Relaxed point defects in GaInS2 (R3m)

Each is one defect in a periodic cell, named by the atoms that it adds and removes. Nearby atoms may have rearranged, and its site needn't be the most stable one. Unless it was free, the lattice is the bulk crystal's, which may come from another functional.

Br in place of one S atom (BrGa12In12S23, charge -1), relaxed in r2SCAN+rVV10:
48
Lattice="1.8569 7.5047 7.9889 7.4278 -2.1442 7.9889 9.2847 -1.0721 -7.9889" pbc="T T T"
In 9.406 -0.684 -5.438
S 7.411 0.037 -4.033
Br 11.481 -0.213 -3.352
S 11.147 4.174 -1.116
S 14.806 -2.092 -1.021
S 9.28 1.048 -0.929
S 5.549 1.059 -0.944
S 13.016 1.094 -0.848
Ga 7.418 -0.03 0.04
Ga 3.618 0.064 0.028
Ga 9.328 3.222 0.02
Ga 11.088 6.348 -0.028
Ga 11.144 -0.003 0.102
Ga 14.89 -0.005 0.078
Ga 12.953 3.253 0.06
In 1.601 2.916 2.509
In 7.495 -0.019 2.64
In 5.548 3.21 2.587
In 9.344 3.334 2.64
In 3.763 -0.031 2.674
In 11.121 -0.025 2.7
In 14.821 0.042 2.696
In 12.943 3.294 2.664
In 7.46 6.441 2.668
S 3.561 4.065 3.802
S 11.16 4.547 3.837
S 11.09 -2.21 3.9
S 5.644 1.069 3.869
S 12.951 1.128 3.929
S 16.72 1.071 3.923
S 9.296 1.154 3.905
S 14.902 4.232 3.885
S 7.396 4.28 3.894
S 7.359 2.177 6.949
S 11.247 2.209 6.852
S 9.259 -1.046 6.967
S 14.902 2.157 7.004
S 9.281 5.342 7.013
S 5.533 5.402 7.05
S 12.982 5.331 7.152
Ga 9.339 1.191 7.937
Ga 13.008 1.114 7.962
Ga 7.403 4.285 7.992
Ga 14.9 4.295 8.049
Ga 11.118 4.226 8.053
In 7.472 4.239 10.597
In 11.087 4.127 10.656
S 9.301 5.341 11.901

Br in place of one S atom (BrGa12In12S23, charge -3), relaxed in r2SCAN+rVV10:
48
Lattice="1.8569 7.5047 7.9889 7.4278 -2.1442 7.9889 9.2847 -1.0721 -7.9889" pbc="T T T"
In 9.534 -0.948 -5.29
S 7.455 -0.022 -4.059
S 11.354 -0.115 -3.731
S 9.258 0.981 -1.081
S 14.764 -2.128 -0.978
S 5.568 1.052 -0.964
S 11.075 4.202 -0.987
S 12.995 1.093 -0.936
Ga 7.428 -0.02 -0.021
Ga 11.117 -0.012 -0.038
Ga 14.867 -0.018 0.037
Ga 9.233 3.125 -0.025
Ga 12.928 3.251 0.027
Ga 3.703 -0.02 0.051
Ga 10.079 5.838 0.569
In 7.552 6.396 2.531
In 11.147 -0.06 2.586
In 7.495 -0.004 2.588
In 14.914 -0.041 2.65
In 5.559 3.21 2.618
In 13.019 3.23 2.641
In 9.33 3.269 2.562
In 3.737 -0.054 2.693
In 1.888 2.911 2.662
S 11.212 -2.183 3.85
S 13 1.044 3.842
S 16.759 1.008 3.933
S 5.645 1.053 3.875
S 9.33 1.071 3.864
S 14.944 4.192 3.88
S 3.729 4.271 3.902
S 7.448 4.274 3.85
S 11.161 4.275 3.914
S 12.909 5.451 6.831
Br 9.361 -1.107 6.896
S 5.461 5.404 6.948
S 14.821 2.124 7
S 7.355 2.19 7.002
S 11.188 2.212 6.996
S 9.223 5.358 7.002
Ga 14.711 4.349 7.927
Ga 12.957 1.088 7.995
Ga 7.286 4.325 7.96
Ga 11.164 4.346 7.983
Ga 9.285 2.263 8.544
In 7.553 4.153 10.535
In 11.167 4.235 10.575
S 9.315 5.35 11.832

Br in place of one S atom (BrGa12In12S23, charge -2, atomic moments summing to 0.6 μB), relaxed in r2SCAN+rVV10:
48
Lattice="1.8569 7.5047 7.9889 7.4278 -2.1442 7.9889 9.2847 -1.0721 -7.9889" pbc="T T T"
In 9.423 -0.689 -5.384
S 7.407 0.058 -3.995
Br 11.253 -0.173 -3.16
S 11.148 4.131 -1.139
S 14.797 -2.116 -1.013
S 5.585 1.08 -0.971
S 9.254 1.054 -0.863
S 13.027 1.051 -0.837
Ga 3.665 -0.063 -0.013
Ga 5.581 3.228 0.023
Ga 9.332 3.235 0.034
Ga 11.083 6.31 -0.001
Ga 7.385 -0.023 0.073
Ga 11.142 -0.025 0.095
Ga 14.912 -0.037 0.076
In 1.804 2.831 2.501
In 3.61 0.273 2.625
In 9.357 3.339 2.642
In 12.989 3.353 2.604
In 7.435 0.006 2.678
In 11.145 0.005 2.692
In 14.89 0.032 2.683
In 5.549 3.221 2.65
In 7.48 6.453 2.695
S 16.803 1.062 3.848
S 14.877 4.408 3.807
S 11.18 4.518 3.837
S 11.099 -2.179 3.898
S 5.614 1.091 3.939
S 9.3 1.152 3.898
S 13.005 1.174 3.869
S 3.604 4.142 3.885
S 7.434 4.294 3.918
S 7.376 2.135 6.94
S 11.243 2.165 6.892
S 5.559 5.263 6.888
S 9.257 -1.11 6.963
S 14.902 2.157 7.025
S 9.285 5.332 7.046
S 12.975 5.28 7.21
Ga 9.328 1.092 7.934
Ga 7.376 4.246 7.971
Ga 3.708 4.306 7.986
Ga 11.098 4.184 8.084
Ga 14.916 4.273 8.08
In 7.413 4.285 10.588
In 11.071 4.157 10.685
S 9.264 5.353 11.902

Br in place of one S atom (BrGa32In32S63, charge +1), relaxed in r2SCAN+rVV10:
128
Lattice="-14.8555 0 0 -7.4278 -12.8653 0 -7.4278 -4.2884 15.9778" pbc="T T T"
Ga -9.276 -9.656 0.003
Ga -5.585 -9.656 0.004
Ga -7.43 -6.432 0.004
Ga -13 -3.206 0.003
Ga -9.285 -3.22 0.004
Ga -5.574 -3.22 0.004
Ga -1.862 -3.207 0.004
Ga -14.858 -0.002 0.009
Ga -11.155 -0.012 0.004
Ga -3.706 -0.011 0.004
In -16.864 -9.736 2.528
In -12.853 -9.735 2.529
In -14.857 -6.266 2.529
In -22.285 -12.867 2.631
In -18.583 -12.883 2.63
In -14.858 -12.877 2.612
In -11.131 -12.882 2.631
In -20.449 -9.654 2.63
In -9.267 -9.654 2.63
In -18.578 -6.43 2.612
In -11.136 -6.43 2.612
In -7.429 -6.432 2.625
In -16.722 -3.2 2.631
In -12.993 -3.2 2.63
In -9.284 -3.219 2.626
In -5.574 -3.218 2.625
S -20.425 -11.794 3.9
S -16.706 -11.782 3.889
S -13.008 -11.781 3.889
S -9.287 -11.793 3.9
S -18.558 -8.578 3.889
S -11.156 -8.577 3.889
S -7.429 -8.574 3.906
S -16.706 -5.375 3.89
S -13.007 -5.373 3.89
S -9.293 -5.365 3.894
S -5.565 -5.364 3.894
S -14.856 -2.147 3.9
S -11.14 -2.147 3.906
S -7.428 -2.138 3.895
S -3.717 -2.146 3.907
Br -14.856 -8.579 4.004
S -24.137 -13.937 6.996
S -20.423 -13.937 6.997
S -16.709 -13.933 6.999
S -12.995 -13.933 6.999
S -22.279 -10.721 6.997
S -18.562 -10.719 7.002
S -14.851 -10.716 7.019
S -11.14 -10.72 7.001
S -20.419 -7.507 7
S -16.703 -7.506 7.019
S -12.998 -7.506 7.016
S -9.285 -7.506 6.999
S -18.563 -4.29 6.999
S -14.852 -4.29 7
S -11.142 -4.29 6.999
S -7.424 -4.288 6.996
Ga -25.993 -15.009 8.009
Ga -22.28 -15.009 8.007
Ga -18.566 -15.009 8.008
Ga -14.852 -15.01 8.01
Ga -24.136 -11.794 8.008
Ga -20.422 -11.793 8.008
Ga -16.712 -11.795 8.021
Ga -12.989 -11.795 8.02
Ga -22.28 -8.577 8.009
Ga -18.568 -8.579 8.02
Ga -14.85 -8.576 8.046
Ga -11.135 -8.581 8.019
Ga -20.423 -5.361 8.009
Ga -16.708 -5.355 8.02
Ga -12.997 -5.356 8.017
Ga -9.281 -5.36 8.008
In -25.999 -15.012 10.629
In -22.283 -15.012 10.627
In -18.568 -15.012 10.628
In -14.856 -15.012 10.63
In -24.141 -11.794 10.627
In -20.426 -11.794 10.627
In -16.714 -11.797 10.638
In -12.998 -11.797 10.637
In -22.283 -8.576 10.629
In -18.572 -8.578 10.638
In -11.138 -8.578 10.636
In -20.428 -5.361 10.63
In -16.714 -5.36 10.637
In -12.997 -5.359 10.635
In -9.284 -5.361 10.628
In -14.857 -8.579 10.66
S -24.139 -13.938 11.895
S -20.426 -13.938 11.895
S -16.712 -13.942 11.9
S -12.998 -13.942 11.899
S -22.283 -10.722 11.895
S -18.572 -10.724 11.901
S -14.855 -10.73 11.908
S -11.138 -10.723 11.901
S -20.428 -7.503 11.9
S -16.719 -7.501 11.908
S -12.991 -7.501 11.906
S -9.281 -7.503 11.899
S -18.572 -4.288 11.899
S -14.855 -4.286 11.9
S -11.138 -4.287 11.898
S -7.427 -4.289 11.898
S -22.286 -12.866 14.941
S -27.858 -16.084 14.974
S -24.148 -16.097 14.964
S -20.424 -16.098 14.964
S -16.714 -16.084 14.975
S -26.012 -12.864 14.964
S -18.56 -12.865 14.964
S -14.858 -12.863 14.971
S -24.154 -9.641 14.964
S -20.42 -9.642 14.965
S -16.711 -9.648 14.968
S -13.005 -9.647 14.966
S -22.286 -6.433 14.974
S -18.568 -6.437 14.97
S -14.857 -6.44 14.967
S -11.146 -6.436 14.969
Ga -24.147 -13.943 15.895
Ga -20.426 -13.943 15.895
Ga -22.287 -10.718 15.896
Ga -18.563 -10.719 15.973
Ga -11.156 -10.718 15.973
Ga -14.859 -4.303 15.973

Br in place of one S atom (BrGa32In32S63, atomic moments summing to 0.6 μB), relaxed in r2SCAN+rVV10:
128
Lattice="-14.8555 0 0 -7.4278 -12.8653 0 -7.4278 -4.2884 15.9778" pbc="T T T"
Ga -9.28 -9.661 0.008
Ga -20.419 -9.646 0.001
Ga -7.439 -6.432 0.012
Ga -3.734 -6.421 0.008
Ga -9.287 -3.219 0.001
Ga -5.58 -3.214 0.009
Ga -1.862 -3.227 -0.001
Ga -14.854 -0.008 0.01
Ga -11.139 -0.004 0.001
Ga -3.706 -0.004 0.009
In -16.685 -9.449 2.52
In -15.015 -6.561 2.512
In -22.26 -12.881 2.632
In -11.111 -12.893 2.625
In -18.539 -12.831 2.622
In -14.879 -12.839 2.607
In -12.928 -9.69 2.608
In -9.249 -9.668 2.625
In -20.404 -9.648 2.624
In -18.603 -6.41 2.632
In -11.175 -6.433 2.6
In -7.453 -6.428 2.632
In -13.015 -3.269 2.618
In -16.702 -3.241 2.621
In -9.295 -3.214 2.622
In -5.591 -3.201 2.63
S -16.691 -11.645 3.809
S -13.113 -5.462 3.805
S -20.409 -11.789 3.895
S -12.983 -11.818 3.874
S -9.265 -11.807 3.899
S -18.561 -8.557 3.9
S -11.114 -8.579 3.874
S -7.412 -8.576 3.894
S -16.719 -5.379 3.902
S -9.326 -5.362 3.887
S -5.605 -5.342 3.902
S -14.85 -2.164 3.89
S -3.708 -2.164 3.893
S -11.16 -2.137 3.867
S -7.45 -2.112 3.887
Br -14.687 -8.687 4.4
S -24.135 -13.933 7.016
S -20.423 -13.933 7.017
S -16.711 -13.932 7.009
S -12.993 -13.935 7.016
S -22.279 -10.716 7.016
S -18.562 -10.718 7.02
S -11.142 -10.716 7.022
S -20.417 -7.505 7.017
S -9.282 -7.502 7.018
S -18.56 -4.288 7.015
S -14.85 -4.289 7.019
S -11.143 -4.286 7.01
S -7.426 -4.284 7.014
S -14.855 -10.737 7.083
S -16.704 -7.506 7.051
S -12.984 -7.495 7.078
Ga -25.991 -15.009 8.024
Ga -22.278 -15.008 8.025
Ga -18.563 -15.009 8.021
Ga -14.854 -15.004 8.024
Ga -24.136 -11.788 8.025
Ga -20.421 -11.789 8.026
Ga -12.982 -11.806 8.05
Ga -22.278 -8.572 8.025
Ga -18.569 -8.58 8.041
Ga -11.122 -8.58 8.05
Ga -20.421 -5.358 8.022
Ga -16.707 -5.352 8.038
Ga -9.284 -5.355 8.024
Ga -12.991 -5.341 8.048
Ga -16.727 -11.809 8.052
Ga -14.849 -8.579 8.075
In -26.001 -15.012 10.642
In -22.285 -15.01 10.643
In -18.565 -15.012 10.64
In -14.859 -15.006 10.643
In -24.145 -11.79 10.643
In -20.427 -11.791 10.643
In -22.283 -8.571 10.642
In -20.428 -5.359 10.637
In -9.289 -5.359 10.642
In -16.722 -11.802 10.665
In -12.989 -11.8 10.663
In -18.572 -8.581 10.658
In -14.855 -8.578 10.683
In -11.134 -8.583 10.665
In -16.711 -5.357 10.655
In -12.997 -5.351 10.661
S -24.143 -13.936 11.906
S -20.423 -13.938 11.902
S -16.714 -13.947 11.924
S -12.999 -13.948 11.918
S -22.285 -10.717 11.905
S -18.575 -10.724 11.925
S -14.855 -10.733 11.922
S -11.136 -10.724 11.93
S -20.428 -7.497 11.91
S -16.719 -7.5 11.925
S -12.989 -7.498 11.923
S -9.277 -7.497 11.917
S -18.575 -4.288 11.909
S -14.856 -4.281 11.922
S -11.136 -4.282 11.92
S -7.428 -4.287 11.902
S -24.144 -16.129 14.919
S -22.29 -12.86 14.908
S -26.023 -12.833 14.944
S -24.192 -9.637 14.933
S -20.38 -9.628 14.909
S -27.858 -16.082 14.977
S -20.424 -16.067 14.996
S -16.71 -16.086 14.973
S -18.581 -12.877 14.996
S -14.859 -12.867 14.98
S -16.708 -9.65 14.967
S -13.024 -9.64 14.978
S -22.286 -6.437 14.977
S -18.57 -6.434 14.972
S -14.856 -6.436 14.969
S -11.148 -6.429 14.978
Ga -24.157 -13.957 15.889
Ga -22.281 -10.687 15.881
Ga -20.478 -13.909 15.952
Ga -18.571 -10.71 15.966
Ga -20.421 -7.516 15.976
Ga -14.869 -4.294 15.969

Br in place of one S atom (BrGa12In12S23, charge +1), relaxed in HSE06:
48
Lattice="1.8569 7.5047 7.9889 7.4278 -2.1442 7.9889 9.2847 -1.0721 -7.9889" pbc="T T T"
In 9.134 -1.158 -5.451
S 7.44 -0.004 -4.098
Br 11.138 0.004 -3.987
S 14.84 -2.141 -0.995
S 5.59 1.071 -0.993
S 9.29 1.067 -0.962
S 12.987 1.062 -0.963
S 11.14 4.271 -0.996
Ga 3.721 -0.001 -0.07
Ga 7.434 -0.007 0.032
Ga 14.852 -0.001 0.018
Ga 5.569 3.217 0.014
Ga 9.281 3.215 0.03
Ga 12.995 3.214 0.019
Ga 11.137 -0.003 0.06
In 3.863 -0.078 2.538
In 14.848 -0.002 2.635
In 5.581 3.217 2.632
In 12.996 3.216 2.635
In 7.451 0.003 2.656
In 11.157 0.004 2.675
In 9.267 3.204 2.653
S 11.144 -2.144 3.919
S 5.557 1.07 3.891
S 9.291 1.075 3.916
S 13.019 1.088 3.906
S 16.718 1.061 3.89
S 3.71 4.277 3.887
S 7.419 4.288 3.905
S 11.14 4.302 3.889
S 14.851 4.306 3.888
S 9.282 -1.078 6.979
S 7.418 2.148 6.995
S 14.857 2.14 7.016
S 11.15 2.157 6.992
S 5.569 5.346 6.993
S 9.285 5.356 7.018
S 12.999 5.362 7.029
Ga 9.287 1.079 7.919
Ga 7.429 4.292 8.011
Ga 11.14 4.296 8.023
Ga 14.852 4.282 8.019
In 9.288 1.244 10.528
In 7.434 4.292 10.64
In 11.149 4.31 10.646
In 14.836 4.284 10.642
S 9.282 5.366 11.896
Ga 9.274 5.355 15.909

Br in place of one S atom (BrGa12In12S23, atomic moments summing to 0.5 μB), relaxed in HSE06:
48
Lattice="1.8569 7.5047 7.9889 7.4278 -2.1442 7.9889 9.2847 -1.0721 -7.9889" pbc="T T T"
In 9.301 -0.857 -5.437
S 7.422 0.022 -4.056
Br 11.315 -0.11 -3.581
S 14.831 -2.116 -0.978
S 5.568 1.061 -0.95
S 11.147 4.235 -1.029
S 9.284 1.06 -0.915
S 12.996 1.073 -0.903
Ga 3.662 0.035 -0.014
Ga 9.301 3.227 0.043
Ga 7.423 -0.025 0.052
Ga 11.143 -0.004 0.096
Ga 14.864 0.002 0.07
Ga 12.976 3.224 0.051
In 3.8 -0.047 2.622
In 5.564 3.212 2.625
In 7.471 -0.008 2.665
In 11.132 -0.01 2.703
In 14.834 0.027 2.687
In 9.307 3.286 2.661
In 12.969 3.254 2.662
In 7.44 6.432 2.674
S 3.61 4.161 3.815
S 11.155 4.455 3.838
S 11.116 -2.181 3.905
S 5.598 1.066 3.887
S 9.29 1.127 3.911
S 12.976 1.11 3.926
S 16.72 1.068 3.916
S 7.402 4.285 3.908
S 14.879 4.271 3.887
S 9.279 -1.065 6.941
S 11.198 2.168 6.939
S 14.881 2.147 7.018
S 7.385 2.155 6.991
S 9.29 5.347 7.025
S 12.998 5.348 7.1
S 5.558 5.37 7.052
Ga 9.304 1.108 7.91
Ga 13.009 1.09 7.997
Ga 7.431 4.283 8.017
Ga 11.133 4.257 8.042
Ga 14.877 4.282 8.048
In 9.123 0.951 10.514
In 7.46 4.263 10.633
In 11.118 4.211 10.654
S 9.296 5.351 11.901
Ga 9.277 5.339 15.919

Br in place of one S atom (BrGa12In12S23, charge -1), relaxed in HSE06:
48
Lattice="1.8569 7.5047 7.9889 7.4278 -2.1442 7.9889 9.2847 -1.0721 -7.9889" pbc="T T T"
In 9.412 -0.674 -5.437
S 7.416 0.039 -4.052
Br 11.503 -0.218 -3.351
S 11.144 4.164 -1.098
S 14.797 -2.093 -1.006
S 9.288 1.049 -0.927
S 5.558 1.055 -0.926
S 13.006 1.092 -0.844
Ga 7.43 -0.031 0.037
Ga 3.621 0.067 0.034
Ga 9.319 3.22 0.024
Ga 11.077 6.341 -0.026
Ga 11.142 -0.009 0.102
Ga 14.881 -0.001 0.078
Ga 12.958 3.249 0.061
In 1.6 2.907 2.512
In 7.499 -0.015 2.645
In 5.537 3.204 2.595
In 9.355 3.342 2.645
In 3.753 -0.018 2.683
In 11.119 -0.018 2.705
In 14.829 0.042 2.701
In 12.945 3.31 2.667
In 7.464 6.443 2.671
S 3.553 4.06 3.788
S 11.166 4.56 3.822
S 11.082 -2.212 3.869
S 5.643 1.065 3.854
S 12.953 1.138 3.902
S 16.729 1.068 3.905
S 9.296 1.162 3.889
S 14.906 4.244 3.864
S 7.395 4.275 3.865
S 11.245 2.205 6.868
S 9.254 -1.05 6.994
S 7.355 2.172 6.957
S 14.897 2.154 7.012
S 9.285 5.338 7.023
S 12.981 5.33 7.147
S 5.542 5.402 7.071
Ga 9.335 1.192 7.938
Ga 13.008 1.112 7.968
Ga 7.409 4.278 7.994
Ga 14.89 4.292 8.05
Ga 11.124 4.227 8.053
In 7.472 4.236 10.603
In 11.076 4.119 10.661
S 9.296 5.345 11.882

Br in place of one S atom (BrGa12In12S23, charge -2, atomic moments summing to 0.6 μB), relaxed in HSE06:
48
Lattice="1.8569 7.5047 7.9889 7.4278 -2.1442 7.9889 9.2847 -1.0721 -7.9889" pbc="T T T"
In 9.427 -0.684 -5.383
S 7.413 0.054 -4.013
Br 11.268 -0.178 -3.156
S 11.147 4.124 -1.118
S 14.796 -2.119 -0.998
S 5.589 1.075 -0.952
S 9.257 1.046 -0.865
S 13.025 1.047 -0.835
Ga 3.669 -0.066 -0.004
Ga 5.578 3.229 0.022
Ga 9.33 3.223 0.037
Ga 12.994 3.224 0.004
Ga 11.082 6.306 0.005
Ga 7.392 -0.026 0.073
Ga 11.142 -0.027 0.093
Ga 14.908 -0.035 0.077
In 1.792 2.826 2.501
In 3.61 0.274 2.632
In 5.539 3.221 2.648
In 9.362 3.352 2.646
In 12.987 3.364 2.61
In 7.428 0.01 2.68
In 11.149 0.01 2.694
In 14.897 0.03 2.688
In 7.486 6.45 2.696
S 16.806 1.07 3.83
S 13.008 1.181 3.847
S 14.877 4.416 3.789
S 11.182 4.53 3.824
S 11.097 -2.182 3.869
S 5.607 1.098 3.923
S 9.298 1.158 3.872
S 3.595 4.128 3.867
S 7.426 4.288 3.896
S 7.374 2.132 6.946
S 11.239 2.173 6.906
S 5.563 5.258 6.909
S 9.258 -1.108 6.993
S 14.904 2.154 7.044
S 9.287 5.33 7.054
S 12.975 5.283 7.208
Ga 9.326 1.101 7.938
Ga 7.384 4.241 7.974
Ga 11.103 4.193 8.087
Ga 14.908 4.274 8.081
In 7.41 4.291 10.59
In 11.067 4.146 10.689
S 9.263 5.354 11.882

Br in place of one S atom (BrGa12In12S23, charge -3), relaxed in HSE06:
48
Lattice="1.8569 7.5047 7.9889 7.4278 -2.1442 7.9889 9.2847 -1.0721 -7.9889" pbc="T T T"
In 9.678 -1.195 -5.404
S 7.679 -0.081 -4.18
Br 11.072 0.028 -2.946
S 14.689 -2.05 -1.161
S 5.553 1.093 -1.017
S 11.136 4.196 -1.038
S 13.12 1.191 -0.864
S 9.086 1.157 -0.828
Ga 11.121 0.019 -0.244
Ga 3.616 0.066 0.016
Ga 5.557 3.212 0.027
Ga 7.292 -0.001 0.094
Ga 9.279 3.296 0.071
In 11.18 0.01 2.407
In 15.044 -0.096 2.554
In 3.268 0.273 2.564
In 2.13 2.937 2.59
In 7.614 6.433 2.617
In 7.273 -0.012 2.693
In 5.548 3.182 2.664
In 9.332 3.257 2.666
In 13.05 3.282 2.682
S 11.23 -2.104 3.734
S 9.297 1.009 3.741
S 13.096 0.993 3.696
S 16.896 0.966 3.773
S 14.92 4.388 3.818
S 5.441 1.063 3.908
S 3.772 4.337 3.948
S 7.44 4.301 3.877
S 11.156 4.198 3.998
S 7.329 2.231 6.799
S 11.185 2.124 6.945
S 9.159 -1.037 7.023
S 14.868 2.167 7.02
S 5.558 5.398 6.965
S 9.265 5.357 7.046
S 12.948 5.204 7.117
Ga 5.639 1.075 7.938
Ga 9.18 1.197 7.991
Ga 11.083 4.187 8.045
Ga 7.357 4.268 7.955
Ga 14.895 4.298 8.008
Ga 18.36 4.269 7.987
Ga 3.728 4.396 8.064
In 7.415 4.225 10.584
In 11.146 4.256 10.639
S 9.267 5.32 11.856
